Relaxed structures: Pm-3n Mo3Ge(100) on Pm-3m YMg(100)

5 cells of Mo3Ge(100) on 8 of YMg(100), with [02-1] along [011]; the film is strained by −2.5% and −2.5% in the plane and +1.5% along its normal. The learned potential PET-MAD placed the film on the substrate, for up to three pairs of terminations. DFT then relaxed up to 6 Å on each side of the interface, with the rest of the substrate held and the rest of the film rigid, and the same atoms of each slab alone.

The interface (25 Ge, 32 Mg, 75 Mo and 32 Y atoms), relaxed in r2SCAN+rVV10:
164
Lattice="7.6049 7.6049 0 -7.6049 7.6049 0 0 0 40.32" pbc="T T F"
Mg -1.902 1.901 7.081
Mg 1.901 1.901 7.081
Mg -5.704 5.703 7.081
Mg -1.902 5.703 7.081
Mg 1.901 5.703 7.081
Mg 5.703 5.703 7.081
Mg -1.902 9.506 7.081
Mg 1.901 9.506 7.081
Y -0.002 3.802 9.025
Y 3.8 3.802 9.025
Y -3.805 7.605 9.025
Y -0.002 7.605 9.025
Y 3.8 7.605 9.025
Y 7.603 7.605 9.025
Y -0.002 11.407 9.025
Y 3.8 11.407 9.025
Mg -1.9 1.901 10.935
Mg -5.702 5.703 10.935
Mg -1.9 5.703 10.935
Mg 1.903 5.703 10.935
Mg -5.702 9.506 10.935
Mg -1.9 9.506 10.935
Mg 1.903 9.506 10.935
Mg -1.9 13.308 10.935
Y 0 0 12.809
Y -3.803 3.803 12.809
Y 0 3.803 12.809
Y 3.803 3.803 12.809
Y -3.803 7.605 12.809
Y 0 7.605 12.809
Y 3.802 7.605 12.809
Y 0 11.407 12.809
Mg -1.901 1.901 14.71
Mg 1.901 1.901 14.71
Mg -5.704 5.704 14.71
Mg -1.901 5.704 14.71
Mg 1.901 5.704 14.71
Mg 5.704 5.704 14.71
Mg -1.901 9.506 14.71
Mg 1.901 9.506 14.71
Y -0.097 3.765 16.609
Y 3.774 3.88 16.59
Y -3.695 7.655 16.597
Y -0.041 7.724 16.632
Y 3.862 11.293 16.633
Y 0.124 11.491 16.647
Y 0.034 15.128 16.581
Y 3.702 7.518 16.666
Mg -5.71 9.498 18.205
Mg -5.299 5.706 18.507
Mg 1.509 5.723 18.534
Mg -1.802 9.869 18.535
Mg -1.893 5.72 18.579
Mg 5.653 9.139 18.56
Mg -1.885 13.306 18.623
Mg 1.922 9.502 18.703
Y 3.31 3.994 20.299
Y -7.091 7.397 20.339
Y -0.061 3.106 20.421
Y -3.708 8.328 20.384
Y -3.604 3.712 20.564
Y 3.507 7.466 20.618
Y -0.149 7.706 20.582
Y 0.344 11.543 20.592
Mo 1.938 9.547 22.124
Ge -1.822 13.367 22.099
Mo 0.611 5.039 22.21
Mo -4.209 6.431 22.225
Mo 6.338 8.235 22.169
Mo -2.455 10.924 22.196
Ge 1.316 7.283 23.16
Ge 2.622 11.805 23.162
Ge -0.278 2.757 23.317
Mo 2.37 3.093 23.263
Mo -2.193 4.616 23.326
Mo -6.037 8.396 23.256
Ge -3.379 8.741 23.288
Mo -0.706 9.178 23.304
Mo 4.66 9.926 23.31
Mo 3.26 5.341 23.369
Mo -1.455 6.896 23.368
Mo 0.702 13.753 23.377
Mo 3.975 7.582 23.508
Mo -0.048 11.528 23.498
Mo 0.5 5.028 24.599
Mo -4.153 6.47 24.597
Mo 6.54 8.013 24.609
Mo 1.971 9.55 24.588
Mo -2.597 11.076 24.617
Mo 0.83 2.333 25.809
Mo -1.443 3.106 25.834
Mo -3.749 3.852 25.787
Ge 2.737 4.222 25.825
Ge -1.83 5.743 25.821
Mo 2.36 6.888 25.834
Ge -6.393 7.275 25.825
Mo 0.092 7.647 25.794
Mo -2.214 8.389 25.837
Mo -4.484 9.161 25.805
Mo 1.587 12.212 25.833
Mo 4.658 6.128 25.857
Ge 4.265 8.814 25.856
Ge -0.316 10.287 25.853
Mo -0.71 12.972 25.857
Mo 0.457 4.989 27.094
Mo -4.114 6.505 27.096
Mo 6.547 8.036 27.09
Mo 1.974 9.551 27.088
Mo -2.597 11.064 27.095
Ge -0.308 2.705 28.335
Mo 2.355 3.085 28.337
Mo -2.208 4.606 28.337
Mo 3.115 5.369 28.335
Mo -1.448 6.89 28.335
Ge 1.213 7.268 28.335
Mo 3.876 7.648 28.337
Mo -6.011 8.411 28.335
Ge -3.35 8.789 28.335
Mo -0.687 9.169 28.337
Mo 4.636 9.932 28.335
Mo 0.073 11.453 28.335
Ge 2.734 11.831 28.335
Ge -1.829 13.352 28.335
Mo 0.834 13.732 28.337
Mo 0.453 4.987 29.614
Mo -4.11 6.508 29.614
Mo 6.537 8.029 29.614
Mo 1.974 9.55 29.614
Mo -2.589 11.071 29.614
Ge 2.736 4.228 30.746
Ge -1.827 5.749 30.746
Ge -6.39 7.27 30.746
Ge 4.257 8.791 30.746
Ge -0.306 10.312 30.746
Mo 0.828 2.328 30.794
Mo -1.447 3.086 30.794
Mo -3.735 3.849 30.794
Mo 4.637 6.128 30.794
Mo 2.349 6.891 30.794
Mo 0.074 7.649 30.794
Mo -2.214 8.412 30.794
Mo -4.489 9.17 30.794
Mo 1.595 12.212 30.794
Mo -0.693 12.975 30.794
Mo 0.455 4.988 32.22
Mo -4.108 6.509 32.22
Mo 6.538 8.03 32.22
Mo 1.976 9.551 32.22
Mo -2.587 11.072 32.22
Mo 2.355 3.081 33.079
Mo -2.208 4.602 33.079
Mo 3.12 5.369 33.08
Mo -1.443 6.89 33.08
Mo 3.876 7.644 33.079
Mo -6.006 8.411 33.08
Mo -0.687 9.165 33.079
Mo 4.641 9.932 33.08
Mo 0.078 11.453 33.08
Mo 0.834 13.728 33.079
Ge -0.307 2.704 33.298
Ge 1.214 7.266 33.298
Ge -3.349 8.787 33.298
Ge 2.735 11.829 33.298
Ge -1.828 13.35 33.298

The strained slab of Pm-3n Mo3Ge(100) alone (25 Ge and 75 Mo atoms), relaxed in r2SCAN+rVV10:
100
Lattice="7.6049 7.6049 0 -7.6049 7.6049 0 0 0 25.6" pbc="T T F"
Mo 0.503 4.994 7.27
Mo -4.061 6.515 7.27
Mo 6.587 8.036 7.27
Mo 2.023 9.557 7.27
Mo -2.54 11.078 7.27
Ge -0.262 2.713 8.143
Ge 1.259 7.276 8.143
Ge -3.304 8.797 8.143
Ge 2.78 11.839 8.143
Ge -1.783 13.36 8.143
Mo 2.4 3.1 8.39
Mo -2.163 4.621 8.39
Mo 3.161 5.368 8.387
Mo -1.402 6.889 8.387
Mo 3.921 7.663 8.39
Mo -5.965 8.41 8.387
Mo -0.642 9.184 8.39
Mo 4.682 9.931 8.387
Mo 0.119 11.452 8.387
Mo 0.879 13.747 8.39
Mo 0.5 4.994 9.605
Mo -4.063 6.515 9.605
Mo 6.584 8.036 9.605
Mo 2.021 9.557 9.605
Mo -2.542 11.078 9.605
Mo 0.869 2.332 10.809
Mo -1.391 3.095 10.809
Mo -3.694 3.853 10.809
Mo 4.693 6.136 10.809
Mo 2.39 6.894 10.809
Mo 0.13 7.657 10.809
Mo -2.173 8.415 10.809
Mo -4.433 9.178 10.809
Mo 1.651 12.22 10.809
Mo -0.652 12.978 10.809
Ge 2.781 4.234 10.852
Ge -1.782 5.755 10.852
Ge -6.345 7.276 10.852
Ge 4.302 8.797 10.852
Ge -0.261 10.318 10.852
Mo 0.499 4.994 12.124
Mo -4.064 6.515 12.124
Mo 6.583 8.036 12.124
Mo 2.02 9.557 12.124
Mo -2.543 11.078 12.124
Ge -0.262 2.712 13.338
Mo 2.401 3.092 13.34
Mo -2.162 4.613 13.34
Mo 3.162 5.376 13.339
Mo -1.401 6.897 13.339
Ge 1.26 7.275 13.338
Mo 3.922 7.655 13.34
Mo -5.964 8.418 13.339
Ge -3.303 8.796 13.338
Mo -0.641 9.176 13.34
Mo 4.683 9.939 13.339
Mo 0.12 11.46 13.339
Ge 2.78 11.838 13.338
Ge -1.782 13.359 13.338
Mo 0.88 13.739 13.34
Mo 0.499 4.994 14.617
Mo -4.064 6.515 14.617
Mo 6.583 8.036 14.617
Mo 2.02 9.557 14.617
Mo -2.543 11.078 14.617
Ge 2.782 4.235 15.749
Ge -1.781 5.756 15.749
Ge -6.343 7.277 15.749
Ge 4.303 8.798 15.749
Ge -0.26 10.319 15.749
Mo 0.874 2.335 15.798
Mo -1.4 3.093 15.798
Mo -3.689 3.856 15.798
Mo 4.684 6.135 15.798
Mo 2.395 6.898 15.798
Mo 0.121 7.656 15.798
Mo -2.168 8.419 15.798
Mo -4.442 9.177 15.798
Mo 1.641 12.219 15.798
Mo -0.647 12.982 15.798
Mo 0.501 4.995 17.223
Mo -4.062 6.516 17.223
Mo 6.585 8.037 17.223
Mo 2.022 9.558 17.223
Mo -2.541 11.079 17.223
Mo 2.401 3.088 18.082
Mo -2.162 4.609 18.082
Mo 3.166 5.376 18.084
Mo -1.397 6.897 18.084
Mo 3.922 7.651 18.082
Mo -5.96 8.418 18.084
Mo -0.641 9.172 18.082
Mo 4.687 9.939 18.084
Mo 0.124 11.46 18.084
Mo 0.88 13.735 18.082
Ge -0.261 2.711 18.301
Ge 1.26 7.273 18.301
Ge -3.303 8.794 18.301
Ge 2.781 11.836 18.301
Ge -1.782 13.357 18.301

The interface (25 Ge, 32 Mg, 75 Mo and 32 Y atoms), relaxed in r2SCAN+rVV10:
164
Lattice="7.6049 7.6049 0 -7.6049 7.6049 0 0 0 40.32" pbc="T T F"
Mg -1.902 1.901 6.734
Mg 1.901 1.901 6.734
Mg -5.704 5.703 6.734
Mg -1.902 5.703 6.734
Mg 1.901 5.703 6.734
Mg 5.703 5.703 6.734
Mg -1.902 9.506 6.734
Mg 1.901 9.506 6.734
Y -0.002 3.802 8.677
Y 3.8 3.802 8.677
Y -3.805 7.605 8.677
Y -0.002 7.605 8.677
Y 3.8 7.605 8.677
Y 7.603 7.605 8.677
Y -0.002 11.407 8.677
Y 3.8 11.407 8.677
Mg -1.9 1.901 10.588
Mg -5.702 5.703 10.588
Mg -1.9 5.703 10.588
Mg 1.903 5.703 10.588
Mg -5.702 9.506 10.588
Mg -1.9 9.506 10.588
Mg 1.903 9.506 10.588
Mg -1.9 13.308 10.588
Y 0 0 12.462
Y -3.803 3.803 12.462
Y 0 3.803 12.462
Y 3.803 3.803 12.462
Y -3.803 7.605 12.462
Y 0 7.605 12.462
Y 3.802 7.605 12.462
Y 0 11.407 12.462
Mg -1.901 1.901 14.363
Mg 1.901 1.901 14.363
Mg -5.704 5.704 14.363
Mg -1.901 5.704 14.363
Mg 1.901 5.704 14.363
Mg 5.704 5.704 14.363
Mg -1.901 9.506 14.363
Mg 1.901 9.506 14.363
Y 0.001 3.827 16.21
Y -7.554 7.591 16.213
Y 3.801 7.582 16.211
Y 0.034 7.671 16.247
Y -3.837 11.343 16.246
Y 3.752 11.421 16.212
Y -3.752 7.57 16.288
Y -0.051 11.444 16.289
Mg -1.901 1.902 17.939
Mg 5.587 5.633 17.99
Mg -1.788 5.775 17.988
Mg -5.662 9.441 18.014
Mg 1.858 9.575 18.017
Mg -5.701 5.703 18.208
Mg 1.9 5.707 18.16
Mg -1.903 9.508 18.48
Y -3.36 3.995 19.93
Y 7.165 7.411 19.928
Y 0.244 3.421 19.995
Y 3.558 7.99 19.996
Y 4.07 4.484 20.605
Y -0.278 6.928 20.605
Y -4.626 7.985 20.662
Y 0.818 11.037 20.663
Ge 0.394 1.177 22.444
Ge 1.895 5.707 22.384
Ge 3.393 10.239 22.442
Ge -2.621 7.207 22.625
Ge -1.195 11.813 22.624
Mo 2.257 3.036 22.697
Mo -2.297 4.586 22.714
Mo -4.565 5.299 22.686
Mo 6.085 6.83 22.709
Mo 1.532 8.38 22.697
Mo -0.765 9.16 22.743
Mo -3.051 9.861 22.743
Mo 0.746 13.722 22.692
Mo -0.008 3.841 22.805
Mo 3.795 7.576 22.807
Mo 4.135 4.941 23.734
Mo -0.346 6.475 23.733
Mo -4.956 7.973 23.732
Mo 5.697 9.51 23.677
Mo 1.14 11.048 23.731
Mo 0.007 0.014 25.053
Mo 0.753 2.28 25.075
Ge -1.165 4.184 25.136
Mo 1.516 4.579 25.086
Mo -3.045 6.085 25.092
Mo 2.272 6.837 25.087
Ge 4.955 7.232 25.136
Mo -2.291 8.363 25.094
Ge 0.385 8.752 25.115
Mo 3.036 9.136 25.074
Ge -4.201 10.27 25.115
Mo -1.524 10.659 25.094
Mo 3.782 11.403 25.053
Mo -0.77 12.936 25.092
Ge 1.895 13.312 25.111
Mo 4.17 4.943 26.273
Mo -0.381 6.472 26.273
Mo -4.945 7.991 26.274
Mo 5.697 9.51 26.257
Mo 1.13 11.03 26.274
Ge 0.374 1.145 27.576
Mo 2.273 3.048 27.574
Mo -0.007 3.806 27.575
Mo -2.29 4.569 27.574
Mo -4.569 5.327 27.575
Ge 1.895 5.708 27.576
Mo 6.077 6.848 27.575
Ge -2.668 7.229 27.576
Mo 3.794 7.611 27.574
Mo 1.515 8.369 27.575
Mo -0.769 9.132 27.574
Mo -3.048 9.89 27.575
Ge 3.416 10.271 27.576
Ge -1.147 11.792 27.576
Mo 0.752 13.695 27.574
Mo 4.176 4.948 28.799
Mo -0.387 6.469 28.799
Mo -4.95 7.989 28.799
Mo 5.697 9.511 28.799
Mo 1.134 11.031 28.799
Ge -1.147 4.188 30.012
Ge -5.71 5.709 30.012
Ge 4.937 7.23 30.012
Ge 0.374 8.751 30.012
Ge -4.189 10.272 30.012
Mo -0.002 0.019 30.092
Mo 0.749 2.272 30.091
Mo 1.519 4.582 30.092
Mo -3.043 6.103 30.092
Mo 2.27 6.835 30.091
Mo -2.293 8.355 30.091
Mo 3.041 9.145 30.092
Mo -1.523 10.666 30.092
Mo 3.791 11.397 30.091
Mo -0.772 12.918 30.091
Mo -1.907 1.906 31.285
Mo 4.177 4.948 31.285
Mo -0.386 6.469 31.285
Mo -4.949 7.99 31.285
Mo 1.135 11.032 31.285
Mo 2.275 3.05 32.438
Mo -0.011 3.812 32.433
Mo -2.288 4.571 32.438
Mo -4.574 5.333 32.433
Mo 6.073 6.854 32.433
Mo 3.796 7.613 32.438
Mo 1.51 8.375 32.433
Mo -0.767 9.134 32.438
Mo -3.053 9.896 32.433
Mo 0.754 13.697 32.438
Ge 0.37 1.151 32.899
Ge 1.892 5.714 32.899
Ge -2.671 7.235 32.899
Ge 3.412 10.277 32.899
Ge -1.151 11.798 32.899
Mo 4.16 4.942 33.627
Mo -0.402 6.463 33.627
Mo -4.965 7.984 33.627
Mo 5.681 9.505 33.627
Mo 1.118 11.026 33.627

The strained slab of Pm-3n Mo3Ge(100) alone (25 Ge and 75 Mo atoms), relaxed in r2SCAN+rVV10:
100
Lattice="7.6049 7.6049 0 -7.6049 7.6049 0 0 0 25.6" pbc="T T F"
Ge 0.369 1.146 7.155
Ge 1.89 5.71 7.156
Ge -2.671 7.23 7.157
Ge 3.412 10.272 7.157
Ge -1.151 11.792 7.155
Mo 2.271 3.048 7.453
Mo -0.01 3.807 7.454
Mo -2.293 4.569 7.454
Mo -4.573 5.329 7.455
Mo 6.074 6.848 7.454
Mo 3.792 7.61 7.454
Mo 1.511 8.371 7.455
Mo -0.771 9.132 7.455
Mo -3.053 9.892 7.455
Mo 0.749 13.695 7.454
Mo 4.173 4.949 8.325
Mo -0.39 6.469 8.326
Mo -4.954 7.99 8.325
Mo 5.693 9.511 8.325
Mo 1.131 11.033 8.326
Mo 0 0.018 9.757
Mo 0.74 2.273 9.757
Ge -1.151 4.188 9.808
Mo 1.521 4.582 9.757
Mo -3.043 6.103 9.757
Mo 2.262 6.836 9.757
Ge 4.933 7.231 9.81
Mo -2.302 8.357 9.758
Ge 0.37 8.75 9.808
Mo 3.041 9.145 9.757
Ge -4.193 10.272 9.81
Mo -1.521 10.666 9.757
Mo 3.783 11.399 9.758
Mo -0.781 12.92 9.757
Ge 1.891 13.313 9.81
Mo 4.173 4.948 10.946
Mo -0.39 6.469 10.945
Mo -4.953 7.99 10.945
Mo 5.694 9.512 10.945
Mo 1.131 11.031 10.945
Ge 0.371 1.145 12.258
Mo 2.269 3.049 12.256
Mo -0.01 3.807 12.256
Mo -2.294 4.57 12.256
Mo -4.573 5.327 12.256
Ge 1.892 5.708 12.258
Mo 6.074 6.848 12.256
Ge -2.671 7.229 12.258
Mo 3.79 7.612 12.256
Mo 1.511 8.369 12.256
Mo -0.773 9.133 12.256
Mo -3.052 9.89 12.256
Ge 3.412 10.271 12.258
Ge -1.15 11.792 12.258
Mo 0.748 13.695 12.256
Mo 4.173 4.948 13.48
Mo -0.39 6.469 13.48
Mo -4.953 7.99 13.48
Mo 5.694 9.511 13.48
Mo 1.131 11.032 13.48
Ge -1.15 4.189 14.693
Ge 4.934 7.231 14.693
Ge 0.371 8.752 14.693
Ge -4.192 10.273 14.693
Ge 1.892 13.315 14.693
Mo -0.005 0.02 14.774
Mo 0.746 2.272 14.773
Mo 1.516 4.583 14.774
Mo -3.047 6.104 14.774
Mo 2.267 6.835 14.773
Mo -2.296 8.356 14.773
Mo 3.037 9.146 14.774
Mo -1.526 10.667 14.774
Mo 3.788 11.398 14.773
Mo -0.775 12.919 14.773
Mo 4.174 4.949 15.967
Mo -0.389 6.47 15.967
Mo -4.952 7.991 15.967
Mo 5.695 9.512 15.967
Mo 1.132 11.033 15.967
Mo 2.272 3.051 17.12
Mo -0.015 3.812 17.115
Mo -2.292 4.572 17.12
Mo -4.577 5.333 17.115
Mo 6.069 6.854 17.115
Mo 3.792 7.614 17.12
Mo 1.506 8.376 17.115
Mo -0.77 9.135 17.12
Mo -3.056 9.896 17.115
Mo 0.751 13.698 17.12
Ge 0.367 1.152 17.581
Ge 1.888 5.715 17.581
Ge -2.675 7.236 17.581
Ge 3.409 10.278 17.581
Ge -1.154 11.799 17.581
Mo 4.157 4.943 18.309
Mo -0.406 6.464 18.309
Mo -4.969 7.985 18.309
Mo 5.678 9.506 18.309
Mo 1.115 11.027 18.309

The interface (25 Ge, 32 Mg, 75 Mo and 32 Y atoms), relaxed in r2SCAN+rVV10:
164
Lattice="7.6049 7.6049 0 -7.6049 7.6049 0 0 0 40.32" pbc="T T F"
Y -0.003 0.002 7.378
Y -3.805 3.804 7.378
Y -0.003 3.805 7.378
Y 3.8 3.805 7.378
Y -3.805 7.607 7.378
Y -0.003 7.607 7.378
Y 3.8 7.607 7.378
Y -0.003 11.409 7.378
Mg -1.902 1.904 9.206
Mg 1.901 1.904 9.206
Mg -5.704 5.707 9.206
Mg -1.902 5.707 9.206
Mg 1.901 5.707 9.206
Mg 5.703 5.707 9.206
Mg -1.902 9.509 9.206
Mg 1.901 9.509 9.206
Y -3.807 3.805 11.102
Y -0.004 3.805 11.102
Y 3.798 3.805 11.102
Y -3.806 7.607 11.102
Y -0.004 7.607 11.102
Y 3.798 7.607 11.102
Y 7.601 7.607 11.102
Y -0.004 11.41 11.102
Mg -1.901 1.901 12.995
Mg 1.901 1.901 12.995
Mg -5.704 5.704 12.995
Mg -1.901 5.704 12.995
Mg 1.901 5.704 12.995
Mg 5.704 5.704 12.995
Mg -1.901 9.506 12.995
Mg 1.901 9.506 12.995
Y 0 0 14.896
Y -3.803 3.803 14.896
Y 0 3.803 14.896
Y 3.803 3.803 14.896
Y -3.803 7.605 14.896
Y 0 7.605 14.896
Y 3.802 7.605 14.896
Y 0 11.407 14.896
Mg 1.583 5.68 16.794
Mg -1.608 9.523 16.785
Mg -1.65 5.659 16.866
Mg -5.782 5.871 16.929
Mg 5.859 5.931 16.942
Mg -5.848 9.281 16.933
Mg 5.776 9.327 16.925
Mg 1.651 9.586 16.873
Y 3.791 3.811 18.065
Y -3.781 3.815 18.545
Y 3.373 7.612 18.508
Y -3.393 7.591 18.551
Y -0.129 3.551 19.014
Y 0.11 11.655 19.041
Y 0.027 7.635 19.433
Y -7.578 7.629 19.553
Mg 4.972 5.979 20.352
Mg -4.938 9.33 20.353
Mg 2.338 4.615 20.581
Mg -1.982 5.618 20.579
Mg -5.182 5.92 20.582
Mg 5.132 9.23 20.588
Mg 2.06 9.671 20.579
Mg -2.401 10.77 20.646
Mo 2.397 7.04 21.811
Mo -2.259 8.288 21.795
Mo 0.597 2.467 21.895
Mo -3.737 3.848 21.884
Mo -0.53 12.859 21.9
Ge 0.052 0.055 22.739
Mo -1.095 4.223 23
Ge 1.552 4.689 23.042
Ge -3.048 6.129 23.003
Mo -0.361 6.553 22.959
Mo 5.024 7.278 23.007
Mo -4.915 8.035 22.983
Mo 0.476 8.779 22.97
Ge 3.157 9.202 23.014
Ge -1.439 10.632 23.035
Mo 1.207 11.113 22.973
Mo 4.259 4.973 23.059
Mo -4.16 10.346 23.061
Mo -1.823 1.944 23.239
Mo -5.67 5.782 23.259
Mo 0.816 2.328 24.313
Mo -3.749 3.864 24.335
Mo 2.348 6.916 24.273
Mo -2.239 8.411 24.266
Mo -0.706 12.992 24.312
Mo 2.711 4.239 25.53
Mo 0.443 5.01 25.53
Mo -1.853 5.771 25.511
Ge 4.611 6.15 25.529
Mo -6.427 7.292 25.549
Ge 0.055 7.664 25.506
Mo 6.537 8.034 25.546
Ge -4.502 9.173 25.525
Mo 1.964 9.558 25.513
Mo -0.332 10.316 25.527
Mo -2.601 11.086 25.527
Ge -1.454 3.125 25.585
Mo -4.127 6.527 25.563
Mo 4.239 8.8 25.562
Ge 1.563 12.2 25.589
Mo 0.829 2.338 26.803
Mo -3.746 3.861 26.812
Mo 2.336 6.905 26.789
Mo -2.226 8.424 26.786
Mo -0.718 12.988 26.802
Ge 0.055 0.059 28.043
Mo -1.846 1.96 28.045
Mo -1.085 4.244 28.044
Ge 1.576 4.622 28.043
Mo 4.238 5.002 28.045
Mo -5.648 5.765 28.044
Ge -2.987 6.143 28.043
Mo -0.325 6.523 28.045
Mo 4.999 7.286 28.044
Mo -4.888 8.044 28.045
Mo 0.436 8.807 28.044
Ge 3.097 9.184 28.043
Mo -4.127 10.328 28.044
Ge -1.466 10.705 28.043
Mo 1.196 11.086 28.045
Mo 0.816 2.34 29.322
Mo -3.747 3.861 29.322
Mo 2.337 6.903 29.322
Mo -2.226 8.424 29.322
Mo -0.705 12.987 29.322
Ge -1.464 3.103 30.454
Mo 2.711 4.244 30.503
Mo 0.437 5.002 30.502
Mo -1.852 5.765 30.503
Ge 4.62 6.145 30.454
Mo -4.126 6.523 30.502
Mo -6.415 7.286 30.503
Ge 0.057 7.666 30.454
Mo 6.521 8.044 30.502
Mo 4.232 8.807 30.503
Ge -4.506 9.187 30.454
Mo 1.958 9.565 30.502
Mo -0.331 10.328 30.503
Mo -2.605 11.086 30.502
Ge 1.578 12.229 30.454
Mo 0.817 2.341 31.928
Mo -3.746 3.862 31.928
Mo 2.338 6.904 31.928
Mo -2.225 8.425 31.928
Mo -0.704 12.988 31.928
Mo -1.846 1.956 32.787
Mo -1.08 4.243 32.788
Mo 4.238 4.998 32.787
Mo -5.643 5.764 32.788
Mo -0.325 6.519 32.787
Mo 5.004 7.285 32.788
Mo -4.888 8.04 32.787
Mo 0.441 8.806 32.788
Mo -4.122 10.327 32.788
Mo 1.196 11.082 32.787
Ge 0.056 0.057 33.006
Ge 1.577 4.62 33.006
Ge -2.986 6.141 33.006
Ge 3.098 9.183 33.006
Ge -1.465 10.704 33.006
